Relaxed surfaces of LiZn2InSe4 (I-42m)

Miller indices refer to the conventional cell with roughly a = 5.8 Å, c = 11.6 Å. A slab's termination, or an adsorbate's site, needn't be the most stable one. Unless it was free, the lattice is the bulk crystal's, which may come from another functional.

A (110) slab (3 In, 3 Li, 12 Se and 6 Zn atoms), relaxed in r2SCAN+rVV10 with the first 8 atoms held:
24
Lattice="7.0795 0 0 -2.418 6.6537 0 0 0 24.5598" pbc="T T F"
Se 5.836 0.871 11.232
Zn 3.54 0 11.297
Zn -1.209 3.327 11.297
Se 1.087 4.198 11.361
In 0 0 13.328
Se 2.446 0.845 13.328
Li 2.331 3.327 13.328
Se 4.703 4.066 13.328
Se 5.846 0.864 6.907
Se 1.113 4.18 7.124
Zn -0.974 3.039 7.715
Zn 1.473 6.531 7.715
Li 6.959 0.084 9.031
In 2.335 3.324 9.24
Se 2.305 0.734 9.304
Se 4.759 4.237 9.304
Se 1.08 4.203 15.3
Zn 3.505 0.012 15.408
Se 5.817 0.884 15.41
Zn 5.847 3.356 15.408
In 2.703 3.066 16.911
Li -2.287 6.562 17.204
Se 2.476 0.653 17.512
Se 4.894 4.104 17.512

A (102) slab (6 In, 6 Li, 24 Se and 12 Zn atoms), relaxed in r2SCAN+rVV10:
48
Lattice="5.7446 0 0 0 16.3241 0 0 0 24.7045" pbc="T T F"
Se 4.222 12.188 6.922
Se 4.466 8.27 7.024
Se 4.269 3.993 7.073
Se 4.378 0.073 7.212
Li 3.099 6.23 7.357
Zn 3.228 10.121 7.696
Zn 3.166 2.073 7.849
In 3.157 14.242 7.824
Li 5.65 12.211 9.041
Zn 5.612 8.148 9.102
In 5.644 4.198 9.217
Se 1.334 10.198 9.187
Zn 5.679 0.059 9.307
Se 1.45 6.252 9.268
Se 1.369 2.013 9.402
Se 1.252 14.312 9.5
Se 4.304 8.133 11.235
Se 4.278 12.376 11.229
Se 4.175 0.019 11.268
Zn 2.805 6.174 11.324
In 2.793 10.222 11.318
Li 2.818 2.125 11.436
Se 4.227 4.167 11.403
Zn 2.788 14.318 11.473
Zn 5.661 12.341 13.231
Se 1.354 6.168 13.302
Li 5.69 8.21 13.269
In 5.665 0.114 13.387
Zn 5.677 4.161 13.381
Se 1.303 10.317 13.436
Se 1.432 2.202 13.47
Se 1.405 14.283 13.476
Se 4.125 12.347 15.204
Se 4.241 8.322 15.302
Se 4.322 4.083 15.437
Zn 2.807 10.276 15.397
Se 4.206 0.137 15.518
In 2.772 6.137 15.488
Zn 2.74 2.187 15.603
Li 2.777 14.448 15.663
Zn 0.294 8.262 16.856
In 0.285 12.417 16.881
Zn 0.356 0.214 17.008
Li 0.226 4.105 17.348
Se 1.505 10.262 17.493
Se 1.397 6.342 17.632
Se 1.594 2.065 17.681
Se 1.349 14.472 17.782

A (101) slab (6 In, 6 Li, 24 Se and 12 Zn atoms), relaxed in r2SCAN+rVV10 with the first 22 atoms held:
48
Lattice="7.0795 0 0 -2.418 10.5011 0 0 0 29.7829" pbc="T T F"
Se 1.244 4.212 11.746
Se 3.575 9.462 11.746
Li 4.749 1.035 12.318
Li 0 6.285 12.318
Se 2.377 0.566 12.889
Se 4.707 5.817 12.889
Zn 1.209 2.606 13.605
Zn 3.54 7.856 13.605
Se 5.993 2.004 14.238
Se 1.244 7.254 14.238
In 4.749 4.177 14.891
In 0 9.428 14.891
Se 2.302 3.642 15.545
Se 4.633 8.892 15.545
Zn 5.958 0.498 16.178
Zn 1.209 5.749 16.178
Se -1.087 5.246 16.893
Se 1.244 10.497 16.893
Li 2.418 2.069 17.465
Li 4.749 7.32 17.465
Se 0.046 1.601 18.037
Se 2.377 6.852 18.037
Li 6.903 0.118 7.373
Se 0.045 4.815 7.643
Se 2.18 9.943 7.648
Zn -1.163 6.35 8.926
Zn 3.698 1.18 8.957
Se 3.531 6.127 8.953
Se 1.287 0.984 9.106
In 0.099 3.275 9.619
In 2.42 8.333 9.681
Se 4.735 2.685 10.447
Se -0.067 7.907 10.408
Zn 3.495 4.78 10.996
Zn -1.235 9.958 11.065
Zn 1.231 8.869 18.726
Zn 6.029 3.651 18.78
Se 3.662 3.144 19.336
Se -1.096 8.384 19.368
In 2.315 5.26 20.11
In 0.118 0.106 20.158
Se 2.285 9.986 20.675
Se -0.069 4.575 20.827
Zn -1.47 6.51 20.793
Zn 3.2 1.395 20.881
Se 3.67 6.158 22.116
Se 1.301 1.057 22.172
Li 2.642 8.32 22.397

A (001) slab (3 In, 3 Li, 12 Se and 6 Zn atoms), relaxed in r2SCAN+rVV10:
24
Lattice="5.7446 0 0 0 5.7446 0 0 0 31.7345" pbc="T T F"
Zn 0 2.872 8.351
Se 1.594 1.294 8.465
Se 4.151 4.451 8.465
Li 0 0 9.983
In 2.872 2.872 10.101
Se 4.38 1.383 11.588
Se 1.364 4.362 11.588
Zn 2.872 0 12.957
Zn 0 2.872 12.981
Se 1.488 1.48 14.35
Se 4.257 4.264 14.35
In 0 0 15.867
Li 2.872 2.872 15.867
Se 4.257 1.48 17.384
Se 1.488 4.264 17.384
Zn 2.872 0 18.778
Zn 0 2.872 18.753
Se 1.364 1.383 20.147
Se 4.38 4.362 20.147
In 2.872 2.872 21.634
Li 0 0 21.751
Se 4.151 1.294 23.27
Se 1.594 4.451 23.27
Zn 0 2.872 23.384
